Relaxed structures from a DFT study of an adatom of Se on free-standing monolayer SnSe (puckered)

They can include metastable forms and reference structures, such as a clean host or a free molecule. Learned potentials proposed many of the starting structures, and made any amorphous part.

A slab (Se51Sn50, charge +2), relaxed in r2SCAN+rVV10:
101
Lattice="20.8404 0 0 0 22.4615 0 0 0 19" pbc="T T F"
Sn 0.103 0.068 7.346
Sn 16.528 0.243 7.431
Sn 16.629 4.601 7.436
Sn 0.069 17.844 7.377
Sn 8.33 0.027 7.521
Sn 12.441 0.04 7.465
Sn 8.338 4.546 7.549
Sn 12.455 4.551 7.474
Sn 0.002 8.998 7.529
Sn 8.293 8.96 7.548
Sn 12.481 9.024 7.517
Sn 16.661 9.013 7.502
Sn 0.016 13.432 7.506
Sn 4.197 13.452 7.526
Sn 16.664 13.458 7.511
Sn 4.208 17.989 7.525
Sn 8.344 17.997 7.535
Sn 4.21 0.123 7.577
Sn 4.136 4.485 7.628
Sn 20.83 4.578 7.582
Sn 4.158 8.992 7.563
Sn 8.336 13.508 7.564
Sn 12.48 13.483 7.554
Sn 12.503 18.05 7.553
Sn 16.663 17.989 7.566
Se 18.802 20.775 7.588
Se 14.564 2.679 7.736
Se 18.721 2.753 7.747
Se 2.091 20.688 7.729
Se 14.599 20.697 7.748
Se 10.411 2.662 7.805
Se 6.196 7.05 7.849
Se 10.395 7.14 7.808
Se 18.748 7.139 7.809
Se 14.563 7.166 7.791
Se 2.101 11.593 7.821
Se 10.402 11.626 7.843
Se 14.56 11.622 7.808
Se 18.755 11.604 7.806
Se 2.13 16.073 7.779
Se 6.243 16.131 7.837
Se 18.748 16.116 7.78
Se 10.447 16.169 7.837
Se 10.397 20.611 7.804
Se 6.227 20.661 7.84
Se 6.248 2.68 7.865
Se 2.096 7.141 7.863
Se 6.286 11.624 7.856
Se 14.627 16.179 7.859
Se 1.964 2.588 8.074
Sn 18.909 19.923 9.967
Se 12.501 0.401 10.148
Se 16.637 0.499 10.082
Se 20.803 0.655 10.079
Se 12.5 4.905 10.149
Se 16.64 4.913 10.127
Se 0.084 18.309 10.078
Se 8.364 0.41 10.2
Se 8.354 4.899 10.233
Se 8.311 9.329 10.227
Se 4.183 9.382 10.237
Se 12.488 9.376 10.201
Se 16.653 9.385 10.178
Se 20.833 9.36 10.207
Se 0.011 13.838 10.18
Se 4.186 13.847 10.206
Se 16.673 13.848 10.19
Se 8.358 13.92 10.237
Se 12.513 13.896 10.234
Se 4.139 18.426 10.2
Se 8.33 18.372 10.209
Se 12.562 18.47 10.216
Se 4.207 0.463 10.279
Se 4.12 4.858 10.303
Se 20.801 4.945 10.252
Se 16.777 18.546 10.314
Sn 14.55 2.328 10.421
Sn 18.566 2.499 10.418
Sn 2.16 20.337 10.404
Sn 14.503 20.499 10.432
Sn 6.355 2.292 10.537
Sn 10.424 2.29 10.475
Sn 2.03 6.814 10.538
Sn 6.303 6.77 10.521
Sn 10.441 6.775 10.488
Sn 14.546 6.787 10.46
Sn 18.718 6.813 10.489
Sn 2.086 11.228 10.5
Sn 6.254 11.234 10.528
Sn 10.401 11.209 10.509
Sn 14.579 11.241 10.483
Sn 18.742 11.228 10.485
Sn 2.124 15.661 10.459
Sn 6.269 15.748 10.51
Sn 14.586 15.695 10.513
Sn 18.778 15.667 10.459
Sn 10.423 15.791 10.51
Sn 6.279 20.246 10.509
Sn 10.415 20.251 10.488
Sn 2.379 2.504 10.731
Se 19.769 21.654 11.654

A slab (Se51Sn50, charge +2), relaxed in r2SCAN+rVV10:
101
Lattice="20.8404 0 0 0 22.4615 0 0 0 19" pbc="T T F"
Sn 4.154 0.008 6.967
Sn -0.001 0.147 6.982
Sn 8.318 0.072 6.966
Sn 12.469 0.063 6.989
Sn 16.605 0.16 7.022
Sn 8.317 4.529 7.024
Sn 12.475 4.512 6.971
Sn 16.649 4.558 7.009
Sn 8.323 9.004 7.025
Sn 12.406 9.04 7.015
Sn 0.017 13.479 7.043
Sn 4.139 13.455 7.031
Sn 12.424 13.518 7.008
Sn 16.729 13.491 7.002
Sn 8.269 13.553 7.024
Sn 0.01 17.958 7.01
Sn 4.126 18.037 7.023
Sn 8.321 17.951 6.965
Sn 12.519 18.043 6.982
Sn 16.667 17.975 7.007
Sn 4.204 4.745 7.091
Sn 0.098 8.949 7.139
Sn 4.179 9.023 7.129
Sn 16.455 9.214 7.05
Se 18.702 2.678 7.206
Se 14.686 11.501 7.207
Se 10.478 16.084 7.199
Se 6.221 20.641 7.217
Se 10.38 20.657 7.242
Se 14.583 2.647 7.291
Se 6.179 2.73 7.298
Se 10.413 2.653 7.275
Se 1.821 3.017 7.326
Se 19.274 6.586 7.297
Se 10.381 7.135 7.31
Se 14.532 7.254 7.29
Se 2.058 11.559 7.348
Se 6.23 11.643 7.347
Se 10.377 11.691 7.286
Se 18.775 11.652 7.341
Se 2.056 16.144 7.345
Se 6.204 16.135 7.261
Se 18.751 16.108 7.315
Se 14.603 16.17 7.295
Se 2.04 20.656 7.315
Se 14.614 20.689 7.282
Se 6.25 7.13 7.379
Se 18.75 20.764 7.403
Se 2.125 7.141 7.501
Sn 20.472 4.319 7.932
Se 0.122 0.446 9.634
Se 8.304 0.441 9.64
Se 4.113 0.468 9.622
Se 12.508 4.905 9.637
Se 8.339 18.339 9.633
Se 12.501 18.443 9.638
Se 12.502 0.405 9.672
Se 16.541 0.39 9.671
Se 8.348 4.872 9.712
Se 16.641 4.92 9.696
Se 16.718 9.328 9.708
Se 8.337 9.407 9.692
Se 12.456 9.439 9.689
Se 12.55 13.824 9.669
Se 0.006 13.855 9.722
Se 4.151 13.87 9.7
Se 16.639 13.863 9.678
Se 8.336 13.959 9.692
Se 0.004 18.372 9.727
Se 4.148 18.429 9.686
Se 16.651 18.388 9.725
Se 4.18 4.947 9.781
Se 4.199 9.41 9.802
Se 20.82 9.366 9.795
Sn 18.751 19.904 9.825
Sn 14.566 11.239 9.919
Sn 6.224 15.806 9.943
Sn 10.429 15.791 9.885
Sn 6.253 20.232 9.899
Sn 10.411 20.266 9.914
Sn 6.258 2.314 9.957
Sn 10.398 2.276 9.953
Sn 2.106 2.373 10.019
Sn 14.562 2.353 9.975
Sn 10.43 6.748 9.982
Sn 14.578 6.779 9.972
Sn 18.683 6.776 10.016
Sn 18.76 11.249 10.016
Sn 2.082 11.255 10.036
Sn 6.279 11.284 10.025
Sn 10.387 11.294 9.975
Sn 2.101 15.701 10.013
Sn 14.572 15.709 9.961
Sn 18.747 15.68 9.989
Sn 2.091 20.394 10.009
Sn 14.542 20.417 9.983
Sn 6.316 6.773 10.062
Sn 2.167 6.852 10.19
Se 20.835 4.889 10.391
Sn 18.751 1.107 11.137
Se 18.797 21.04 12.035

A slab (Se51Sn50, charge +2), relaxed in r2SCAN+rVV10:
101
Lattice="20.8404 0 0 0 22.4615 0 0 0 19" pbc="T T F"
Sn 8.364 0.012 7.438
Sn 12.404 0.017 7.432
Sn 4.326 0.136 7.446
Sn 16.49 0.099 7.437
Sn 12.495 4.541 7.44
Sn 16.63 4.543 7.447
Sn 0.146 17.985 7.369
Sn 16.769 18.063 7.369
Sn 0.206 0.261 7.516
Sn 20.782 4.527 7.458
Sn 8.429 4.609 7.477
Sn 4.308 4.667 7.514
Sn 4.101 9.013 7.496
Sn 8.355 9.028 7.539
Sn 16.679 9.017 7.496
Sn 20.804 9.016 7.49
Sn 12.561 9.063 7.53
Sn 4.158 13.466 7.509
Sn 8.309 13.482 7.541
Sn 20.826 13.48 7.505
Sn 8.354 17.945 7.517
Sn 4.237 17.978 7.468
Sn 12.488 13.483 7.607
Sn 16.659 13.554 7.59
Sn 12.502 17.938 7.601
Se 18.496 20.421 7.551
Se 1.915 2.486 7.746
Se 14.552 2.648 7.717
Se 18.721 2.669 7.711
Se 6.324 2.793 7.748
Se 18.821 16.248 7.744
Se 14.497 20.644 7.724
Se 2.202 20.793 7.71
Se 10.431 2.688 7.775
Se 6.118 7.019 7.752
Se 18.73 7.125 7.762
Se 2.05 7.165 7.773
Se 10.45 7.226 7.777
Se 14.603 7.153 7.793
Se 10.356 11.544 7.803
Se 2.047 11.616 7.796
Se 6.241 11.626 7.826
Se 18.726 11.667 7.834
Se 2.126 16.111 7.757
Se 6.245 16.082 7.794
Se 6.287 20.634 7.778
Se 10.374 20.586 7.79
Se 14.603 11.676 7.853
Se 10.419 16.084 7.869
Se 14.586 16.161 8.123
Sn 19.309 20.396 9.932
Se 12.471 0.389 10.117
Se 8.348 0.458 10.106
Se 16.608 0.462 10.091
Se 4.267 0.557 10.131
Se 16.665 4.849 10.138
Se 12.514 4.914 10.116
Se 20.807 4.909 10.13
Se 16.321 18.187 10.129
Se 4.22 18.403 10.135
Se 0.226 18.507 10.064
Se 4.016 4.755 10.197
Se 8.386 4.988 10.165
Se 8.217 9.247 10.216
Se 4.127 9.382 10.175
Se 12.533 9.406 10.22
Se 16.682 9.375 10.177
Se 20.813 9.351 10.171
Se 4.139 13.847 10.191
Se 8.3 13.858 10.221
Se 20.812 13.927 10.176
Se 8.312 18.334 10.192
Se 20.578 0.157 10.272
Se 12.385 13.719 10.29
Se 16.719 13.906 10.28
Se 12.405 18.423 10.252
Sn 10.426 2.285 10.444
Sn 14.527 2.298 10.403
Sn 6.381 2.385 10.426
Sn 18.572 2.364 10.379
Sn 2.3 2.493 10.405
Sn 2.006 6.769 10.447
Sn 18.737 6.764 10.439
Sn 6.351 6.852 10.43
Sn 2.11 15.706 10.434
Sn 18.763 15.818 10.432
Sn 14.397 20.338 10.411
Sn 2.351 20.414 10.38
Sn 14.593 6.746 10.457
Sn 10.494 6.814 10.457
Sn 2.047 11.229 10.471
Sn 6.198 11.214 10.495
Sn 10.431 11.221 10.477
Sn 14.633 11.24 10.521
Sn 18.755 11.23 10.503
Sn 6.237 15.726 10.475
Sn 10.363 15.7 10.539
Sn 6.314 20.243 10.452
Sn 10.342 20.257 10.482
Sn 14.507 15.549 10.745
Se 17.625 19.519 11.631

A slab (Se51Sn50), relaxed in r2SCAN+rVV10:
101
Lattice="20.8404 0 0 0 22.4615 0 0 0 19" pbc="T T F"
Sn 0.04 0.158 6.995
Sn 16.634 0.16 7
Sn 4.18 0.026 7.084
Sn 8.336 0.035 7.076
Sn 12.492 0.029 7.086
Sn 4.165 4.546 7.061
Sn 8.336 4.528 7.066
Sn 12.507 4.548 7.064
Sn 4.131 8.993 7.088
Sn 8.337 9.019 7.074
Sn 12.542 8.994 7.09
Sn 16.687 8.971 7.125
Sn 20.828 8.971 7.124
Sn 4.165 13.509 7.1
Sn 8.337 13.548 7.096
Sn 12.509 13.509 7.101
Sn 16.678 13.49 7.122
Sn 20.837 13.489 7.122
Sn 0 18.02 7.136
Sn 4.157 18.044 7.108
Sn 8.336 17.994 7.082
Sn 12.517 18.046 7.109
Sn 16.675 18.021 7.137
Sn 16.815 4.366 7.201
Sn 20.699 4.367 7.2
Se 2.091 2.657 7.349
Se 6.251 2.669 7.331
Se 10.422 2.669 7.333
Se 14.581 2.658 7.35
Se 6.252 7.155 7.333
Se 10.422 7.155 7.334
Se 6.249 11.672 7.349
Se 10.427 11.672 7.35
Se 6.235 16.146 7.346
Se 10.441 16.147 7.347
Se 6.26 20.621 7.346
Se 10.414 20.622 7.346
Se 2.07 7.125 7.383
Se 14.604 7.126 7.384
Se 18.757 7.117 7.418
Se 2.081 11.64 7.372
Se 14.593 11.641 7.372
Se 18.757 11.636 7.393
Se 2.045 16.18 7.401
Se 14.63 16.182 7.402
Se 18.757 16.16 7.408
Se 2.083 20.648 7.368
Se 14.59 20.651 7.369
Se 18.756 20.774 7.458
Se 18.757 2.507 7.813
Se 0.202 0.354 9.632
Se 16.473 0.355 9.638
Se 8.336 0.425 9.737
Se 4.176 4.9 9.726
Se 8.336 4.912 9.734
Se 12.497 4.901 9.729
Se 4.185 9.4 9.75
Se 8.337 9.402 9.738
Se 8.337 18.368 9.748
Se 4.197 0.416 9.751
Se 12.476 0.418 9.753
Se 0.009 4.873 9.842
Se 16.664 4.873 9.843
Se 0.008 9.38 9.789
Se 12.489 9.4 9.751
Se 16.667 9.381 9.79
Se 0.009 13.874 9.792
Se 4.165 13.905 9.77
Se 8.338 13.925 9.758
Se 12.511 13.906 9.77
Se 16.665 13.874 9.792
Se 4.158 18.41 9.762
Se 12.515 18.412 9.763
Se 16.688 18.44 9.847
Se 20.825 18.438 9.845
Sn 18.756 20.03 9.927
Sn 2.128 2.323 10.017
Sn 6.271 2.3 10
Sn 10.399 2.3 10.001
Sn 14.545 2.324 10.018
Sn 6.245 6.77 10
Sn 10.427 6.771 10
Sn 2.09 11.238 10.037
Sn 14.585 11.238 10.037
Sn 6.254 11.262 10.011
Sn 10.419 11.262 10.012
Sn 6.257 15.798 10.014
Sn 10.416 15.797 10.014
Sn 6.252 20.241 10.016
Sn 10.42 20.242 10.016
Sn 2.053 6.735 10.054
Sn 14.621 6.735 10.054
Sn 18.757 6.71 10.09
Sn 18.758 11.227 10.058
Sn 2.109 15.726 10.058
Sn 14.566 15.725 10.058
Sn 18.758 15.701 10.068
Sn 2.108 20.404 10.063
Sn 14.561 20.405 10.064
Sn 18.76 1.466 10.716
Se 18.766 21.347 12.005

A slab (Se51Sn50), relaxed in r2SCAN+rVV10:
101
Lattice="20.8404 0 0 0 22.4615 0 0 0 19" pbc="T T F"
Se 18.756 19.719 7.322
Sn 16.693 17.838 8.044
Sn 20.821 17.835 8.041
Sn 4.231 0.088 8.513
Sn 12.444 0.086 8.511
Sn 0.221 0.382 8.49
Sn 16.456 0.382 8.49
Sn 0.031 13.425 8.501
Sn 16.644 13.425 8.501
Se 18.757 15.973 8.513
Sn 4.154 17.869 8.476
Sn 12.522 17.868 8.476
Sn 8.337 17.983 8.543
Sn 8.338 0.031 8.558
Sn 4.162 13.518 8.643
Sn 12.513 13.518 8.643
Se 2.08 20.762 8.63
Se 14.597 20.762 8.629
Sn 0.023 4.643 8.661
Sn 4.243 4.622 8.691
Sn 8.338 4.598 8.717
Sn 12.434 4.621 8.691
Sn 16.654 4.642 8.661
Sn 0.017 9.028 8.667
Sn 4.197 9.043 8.723
Sn 12.479 9.043 8.723
Sn 16.658 9.028 8.667
Sn 8.338 13.409 8.666
Sn 8.339 9.068 8.765
Se 18.758 11.587 8.848
Se 2.215 15.901 8.805
Se 14.46 15.899 8.806
Se 6.268 16.1 8.827
Se 10.407 16.1 8.827
Se 6.26 20.629 8.769
Se 10.415 20.628 8.769
Se 2.117 2.743 8.927
Se 6.275 2.714 8.917
Se 10.401 2.715 8.916
Se 14.56 2.741 8.926
Se 18.758 2.791 8.865
Se 18.758 7.16 8.939
Se 2.118 11.593 8.904
Se 14.557 11.593 8.904
Se 2.11 7.173 8.971
Se 6.255 7.156 9.019
Se 10.421 7.156 9.018
Se 14.566 7.173 8.971
Se 6.287 11.565 9.008
Se 10.388 11.565 9.008
Se 18.76 21.243 9.094
Se 16.727 18.403 10.688
Se 20.791 18.403 10.686
Se 16.704 13.902 11.147
Se 20.812 13.902 11.147
Se 4.099 18.404 11.112
Se 12.577 18.404 11.112
Se 4.158 0.375 11.199
Se 8.338 0.369 11.237
Se 12.518 0.374 11.198
Se 0.018 0.506 11.18
Se 16.658 0.504 11.18
Sn 18.758 15.806 11.228
Se 8.338 18.384 11.197
Se 0.008 4.925 11.337
Se 16.667 4.925 11.336
Se 16.678 9.41 11.327
Se 20.837 9.41 11.328
Se 4.2 13.858 11.323
Se 8.338 13.935 11.317
Se 12.475 13.857 11.323
Sn 2.011 20.265 11.262
Sn 14.666 20.265 11.262
Se 4.175 4.905 11.364
Se 8.338 4.89 11.401
Se 12.501 4.904 11.364
Se 8.338 9.34 11.445
Se 4.158 9.412 11.397
Se 12.518 9.412 11.397
Sn 6.215 20.233 11.43
Sn 10.461 20.232 11.431
Sn 18.758 2.353 11.516
Sn 18.757 11.302 11.531
Sn 2.1 15.715 11.462
Sn 14.574 15.714 11.463
Sn 6.255 15.783 11.509
Sn 10.42 15.782 11.509
Sn 18.761 19.996 11.515
Sn 6.251 2.223 11.557
Sn 10.425 2.222 11.556
Sn 2.123 2.295 11.584
Sn 14.554 2.294 11.583
Sn 2.101 6.781 11.632
Sn 14.574 6.781 11.632
Sn 18.758 6.796 11.608
Sn 2.078 11.284 11.578
Sn 14.598 11.284 11.577
Sn 6.272 6.766 11.678
Sn 10.405 6.766 11.678
Sn 6.257 11.247 11.665
Sn 10.418 11.247 11.666

A slab (Se51Sn50), relaxed in r2SCAN+rVV10:
101
Lattice="20.8404 0 0 0 22.4615 0 0 0 19" pbc="T T F"
Sn 0.043 0.156 6.995
Sn 16.634 0.156 6.995
Sn 4.184 0.021 7.081
Sn 8.338 0.028 7.071
Sn 12.492 0.022 7.081
Sn 4.167 4.546 7.064
Sn 8.338 4.527 7.067
Sn 12.509 4.546 7.064
Sn 4.132 8.993 7.098
Sn 8.338 9.019 7.079
Sn 12.544 8.993 7.098
Sn 16.69 8.966 7.134
Sn 20.826 8.967 7.135
Sn 4.162 13.504 7.106
Sn 8.338 13.545 7.103
Sn 12.514 13.503 7.106
Sn 16.68 13.485 7.131
Sn 20.837 13.485 7.131
Sn -0.001 18.016 7.139
Sn 4.157 18.039 7.109
Sn 8.338 17.985 7.079
Sn 12.519 18.039 7.109
Sn 16.677 18.016 7.138
Sn 16.813 4.365 7.205
Sn 20.704 4.365 7.205
Se 6.253 2.669 7.331
Se 10.423 2.668 7.33
Se 6.253 7.156 7.34
Se 10.422 7.156 7.339
Se 6.234 16.139 7.349
Se 10.443 16.139 7.349
Se 6.262 20.615 7.343
Se 10.414 20.615 7.343
Se 2.096 2.656 7.353
Se 14.58 2.656 7.352
Se 2.07 7.124 7.391
Se 14.606 7.124 7.391
Se 18.758 7.11 7.434
Se 2.08 11.634 7.383
Se 14.596 11.634 7.382
Se 18.758 11.632 7.404
Se 6.247 11.669 7.357
Se 10.429 11.669 7.356
Se 2.044 16.177 7.408
Se 14.632 16.178 7.407
Se 18.758 16.155 7.415
Se 2.085 20.645 7.367
Se 14.591 20.645 7.366
Se 18.758 20.774 7.459
Se 18.758 2.504 7.812
Se 0.203 0.352 9.633
Se 16.473 0.353 9.633
Se 4.202 0.411 9.747
Se 8.338 0.422 9.731
Se 12.474 0.411 9.747
Se 4.179 4.898 9.73
Se 8.338 4.907 9.735
Se 12.497 4.898 9.729
Se 8.338 9.402 9.743
Se 8.338 18.362 9.745
Se 0.014 4.866 9.848
Se 16.662 4.866 9.847
Se 0.008 9.376 9.8
Se 4.186 9.396 9.76
Se 12.49 9.396 9.76
Se 16.668 9.376 9.8
Se 0.009 13.872 9.801
Se 4.163 13.903 9.775
Se 8.338 13.923 9.764
Se 12.513 13.904 9.774
Se 16.667 13.872 9.8
Se 4.161 18.408 9.763
Se 12.516 18.408 9.762
Se 16.689 18.441 9.846
Se 20.828 18.44 9.847
Sn 18.758 20.029 9.929
Sn 2.134 2.316 10.02
Sn 6.276 2.295 9.998
Sn 10.4 2.295 9.998
Sn 14.542 2.317 10.02
Sn 6.248 6.768 10.005
Sn 10.428 6.768 10.005
Sn 2.09 11.234 10.048
Sn 14.586 11.234 10.048
Sn 6.255 11.26 10.019
Sn 10.421 11.26 10.019
Sn 6.257 15.796 10.017
Sn 10.419 15.795 10.017
Sn 6.256 20.237 10.014
Sn 10.421 20.237 10.013
Sn 2.056 6.731 10.06
Sn 14.62 6.731 10.06
Sn 18.758 6.697 10.102
Sn 18.758 11.222 10.069
Sn 2.108 15.723 10.064
Sn 14.568 15.723 10.063
Sn 18.758 15.699 10.076
Sn 2.113 20.402 10.062
Sn 14.563 20.402 10.062
Sn 18.758 1.468 10.708
Se 18.758 21.349 12.005

A slab (Se51Sn50, charge +1, net moment 1 μB), relaxed in r2SCAN+rVV10:
101
Lattice="20.8404 0 0 0 22.4615 0 0 0 19" pbc="T T F"
Sn 8.338 0.032 7.04
Sn 0.017 0.172 6.982
Sn 16.658 0.174 6.981
Sn 4.159 4.549 7.046
Sn 8.337 4.541 7.048
Sn 12.514 4.551 7.046
Sn 4.172 0.031 7.056
Sn 12.503 0.032 7.057
Sn 4.138 9.012 7.123
Sn 8.338 9.023 7.091
Sn 12.538 9.012 7.123
Sn 4.17 13.503 7.134
Sn 8.339 13.549 7.138
Sn 12.507 13.504 7.135
Sn 0.012 17.998 7.138
Sn 4.159 18.042 7.115
Sn 8.338 17.995 7.084
Sn 12.518 18.044 7.114
Sn 16.667 17.999 7.136
Sn 16.81 4.394 7.182
Sn 20.705 4.393 7.181
Sn 16.685 8.983 7.158
Sn 20.832 8.982 7.158
Sn 16.68 13.496 7.171
Sn 20.837 13.496 7.171
Se 2.083 2.646 7.296
Se 14.59 2.649 7.296
Se 6.251 2.668 7.26
Se 10.424 2.669 7.26
Se 6.247 7.151 7.307
Se 10.428 7.151 7.308
Se 6.235 16.136 7.334
Se 10.443 16.137 7.334
Se 6.257 20.614 7.29
Se 10.419 20.614 7.29
Se 2.07 20.653 7.324
Se 14.605 20.654 7.322
Se 2.074 7.131 7.356
Se 14.602 7.132 7.356
Se 18.758 7.099 7.372
Se 2.078 11.63 7.379
Se 14.599 11.631 7.378
Se 18.759 11.631 7.404
Se 6.255 11.657 7.358
Se 10.423 11.658 7.357
Se 18.759 16.14 7.408
Se 2.057 16.155 7.403
Se 14.621 16.157 7.401
Se 18.756 20.755 7.453
Se 18.757 2.554 7.735
Se 0.182 0.361 9.628
Se 16.491 0.363 9.627
Se 4.191 0.419 9.737
Se 8.338 0.423 9.713
Se 12.483 0.42 9.737
Se 4.173 4.884 9.722
Se 8.338 4.897 9.729
Se 12.502 4.885 9.722
Se 0.015 4.868 9.837
Se 16.661 4.869 9.838
Se 0.007 9.362 9.83
Se 4.19 9.388 9.792
Se 8.339 9.378 9.762
Se 12.487 9.389 9.792
Se 16.669 9.363 9.83
Se 0.011 13.867 9.845
Se 4.173 13.89 9.807
Se 8.339 13.925 9.8
Se 12.506 13.892 9.807
Se 16.666 13.868 9.845
Se 4.163 18.418 9.774
Se 8.339 18.373 9.759
Se 12.514 18.419 9.774
Sn 6.271 2.312 9.93
Sn 10.403 2.312 9.93
Se 0.004 18.422 9.852
Se 16.673 18.424 9.851
Sn 18.76 19.985 9.91
Sn 2.116 2.345 9.97
Sn 14.558 2.347 9.97
Sn 2.053 6.737 10.035
Sn 14.622 6.737 10.035
Sn 6.245 6.767 9.98
Sn 10.429 6.768 9.98
Sn 6.262 11.253 10.032
Sn 10.414 11.254 10.031
Sn 6.258 15.804 10.012
Sn 10.42 15.804 10.012
Sn 6.255 20.262 9.963
Sn 10.421 20.263 9.964
Sn 2.115 20.419 10.017
Sn 14.562 20.421 10.015
Sn 18.758 6.705 10.054
Sn 2.092 11.233 10.057
Sn 14.585 11.234 10.056
Sn 18.759 11.219 10.08
Sn 2.118 15.718 10.071
Sn 14.561 15.72 10.069
Sn 18.759 15.704 10.081
Sn 18.756 1.339 10.855
Se 18.756 21.273 12.019

A slab (Se51Sn50, charge +1, net moment 1 μB), relaxed in r2SCAN+rVV10:
101
Lattice="20.8404 0 0 0 22.4615 0 0 0 19" pbc="T T F"
Sn 0.032 17.907 7.143
Sn 8.328 0.027 7.237
Sn 12.468 0.035 7.219
Sn 0.064 0.113 7.21
Sn 4.186 0.057 7.241
Sn 16.583 0.159 7.18
Sn 4.179 4.533 7.239
Sn 8.337 4.521 7.239
Sn 12.477 4.539 7.203
Sn 16.671 4.542 7.221
Sn 0.002 9.002 7.238
Sn 4.173 9.006 7.241
Sn 8.331 9.007 7.243
Sn 12.499 9.01 7.245
Sn 16.666 9.004 7.237
Sn 0.007 13.459 7.234
Sn 4.188 13.484 7.238
Sn 16.665 13.473 7.248
Sn 20.829 4.545 7.252
Sn 8.343 13.53 7.274
Sn 12.498 13.504 7.273
Sn 4.178 18.015 7.262
Sn 8.339 18.007 7.259
Sn 12.505 18.046 7.286
Sn 16.666 17.993 7.296
Se 10.418 2.647 7.496
Se 2.083 2.668 7.539
Se 6.249 2.658 7.506
Se 14.57 2.673 7.47
Se 18.751 2.685 7.539
Se 2.095 7.148 7.517
Se 6.255 7.126 7.509
Se 10.406 7.146 7.506
Se 14.578 7.147 7.506
Se 18.753 7.139 7.511
Se 2.098 11.617 7.512
Se 14.571 11.628 7.529
Se 18.751 11.62 7.519
Se 6.277 11.65 7.535
Se 10.421 11.659 7.54
Se 2.096 16.109 7.509
Se 6.236 16.149 7.536
Se 18.745 16.118 7.512
Se 10.444 16.165 7.548
Se 6.242 20.629 7.522
Se 10.407 20.618 7.519
Se 2.067 20.665 7.471
Se 14.6 20.664 7.501
Se 18.774 20.746 7.489
Se 14.617 16.175 7.574
Se 16.619 0.463 9.822
Se 0.044 18.332 9.832
Se 4.166 0.425 9.92
Se 8.335 0.419 9.906
Se 12.501 0.404 9.892
Se 0.034 0.515 9.881
Se -0.001 4.912 9.919
Se 4.163 4.896 9.912
Se 8.339 4.885 9.913
Se 12.493 4.902 9.873
Se 16.662 4.896 9.894
Se 0.003 9.372 9.909
Se 4.188 9.384 9.912
Se 8.337 9.379 9.916
Se 12.49 9.379 9.919
Se 16.664 9.374 9.909
Se 0.011 13.843 9.906
Se 4.179 13.87 9.912
Se 8.344 13.923 9.945
Se 12.51 13.899 9.949
Se 16.671 13.855 9.923
Se 4.126 18.427 9.929
Se 8.326 18.381 9.929
Se 12.54 18.454 9.949
Sn 18.83 19.929 9.914
Se 16.711 18.454 10.024
Sn 14.57 2.318 10.149
Sn 2.099 20.35 10.149
Sn 6.277 2.29 10.179
Sn 10.408 2.289 10.167
Sn 18.698 2.289 10.217
Sn 2.177 2.378 10.215
Sn 2.075 6.779 10.19
Sn 6.264 6.76 10.178
Sn 10.422 6.762 10.178
Sn 14.576 6.76 10.176
Sn 18.746 6.768 10.184
Sn 2.092 11.232 10.184
Sn 6.26 11.245 10.202
Sn 10.415 11.237 10.206
Sn 14.583 11.231 10.197
Sn 18.754 11.225 10.19
Sn 2.112 15.687 10.181
Sn 14.58 15.701 10.229
Sn 18.774 15.679 10.185
Sn 6.257 15.768 10.204
Sn 10.418 15.789 10.215
Sn 6.249 20.253 10.195
Sn 10.408 20.261 10.196
Sn 14.527 20.44 10.184
Se 19.36 21.358 11.857

A slab (Se51Sn50, charge +1, net moment 1 μB), relaxed in r2SCAN+rVV10:
101
Lattice="20.8404 0 0 0 22.4615 0 0 0 19" pbc="T T F"
Se 18.486 19.596 7.392
Sn 0.009 17.864 8.192
Sn 4.242 0.062 8.444
Sn 0.257 0.368 8.394
Sn 8.336 0.026 8.496
Sn 12.472 0.039 8.492
Sn 16.449 0.354 8.483
Sn 4.244 4.587 8.548
Sn 20.836 4.619 8.541
Sn 0.031 13.428 8.493
Sn 16.66 13.42 8.488
Sn 4.173 13.508 8.549
Sn 16.673 17.827 8.539
Sn 4.157 17.915 8.451
Sn 8.329 17.986 8.499
Sn 12.468 18.013 8.493
Sn 8.355 4.551 8.571
Sn 12.445 4.588 8.57
Sn 16.644 4.621 8.56
Sn 0.009 9.012 8.556
Sn 4.189 9.024 8.576
Sn 8.337 9.024 8.595
Sn 12.487 9.028 8.597
Sn 16.658 9.012 8.567
Sn 8.329 13.478 8.563
Sn 12.499 13.493 8.602
Se 18.736 16.019 8.611
Se 2.082 20.734 8.619
Se 14.497 16.029 8.721
Se 6.264 20.618 8.739
Se 14.635 20.679 8.71
Se 2.096 2.708 8.806
Se 6.275 2.686 8.802
Se 10.422 2.668 8.812
Se 18.738 2.758 8.782
Se 18.753 7.144 8.84
Se 2.104 7.161 8.837
Se 2.107 11.6 8.81
Se 14.561 11.6 8.84
Se 18.758 11.593 8.803
Se 2.158 15.983 8.784
Se 6.252 16.112 8.783
Se 10.433 16.138 8.792
Se 10.419 20.619 8.765
Se 14.557 2.721 8.871
Se 6.257 7.135 8.853
Se 10.417 7.148 8.879
Se 14.566 7.164 8.864
Se 6.281 11.614 8.868
Se 10.408 11.624 8.866
Se 18.741 21.192 9.07
Se 20.797 18.423 10.838
Se 4.161 0.397 11.125
Se 20.83 0.489 11.076
Se 16.682 13.893 11.147
Se 4.111 18.41 11.098
Se 16.757 18.464 11.087
Se 8.334 0.388 11.171
Se 12.517 0.382 11.171
Se 16.643 0.52 11.17
Se 0.012 4.915 11.216
Se 4.172 4.888 11.22
Se 12.487 4.91 11.242
Se 16.661 4.92 11.238
Se 0.005 9.384 11.226
Se 16.675 9.382 11.236
Se -0.001 13.864 11.152
Se 4.188 13.856 11.229
Se 8.342 13.931 11.228
Se 8.326 18.379 11.164
Se 12.553 18.425 11.153
Se 8.338 4.877 11.253
Se 4.177 9.392 11.25
Se 8.338 9.36 11.27
Se 12.496 9.4 11.273
Se 12.497 13.884 11.27
Sn 18.784 15.73 11.332
Sn 2.056 20.298 11.275
Sn 18.749 2.373 11.445
Sn 14.569 15.729 11.422
Sn 6.222 20.241 11.409
Sn 10.417 20.245 11.44
Sn 14.579 20.356 11.374
Sn 10.409 2.249 11.47
Sn 2.114 2.298 11.475
Sn 6.253 2.253 11.464
Sn 14.542 2.324 11.542
Sn 2.101 6.773 11.504
Sn 6.267 6.751 11.523
Sn 10.4 6.766 11.549
Sn 14.565 6.779 11.532
Sn 18.757 6.784 11.514
Sn 6.261 11.249 11.531
Sn 10.407 11.246 11.536
Sn 14.591 11.247 11.515
Sn 18.762 11.25 11.482
Sn 2.092 11.251 11.488
Sn 2.115 15.71 11.45
Sn 6.251 15.77 11.463
Sn 10.41 15.795 11.471
Sn 18.851 20.147 11.608
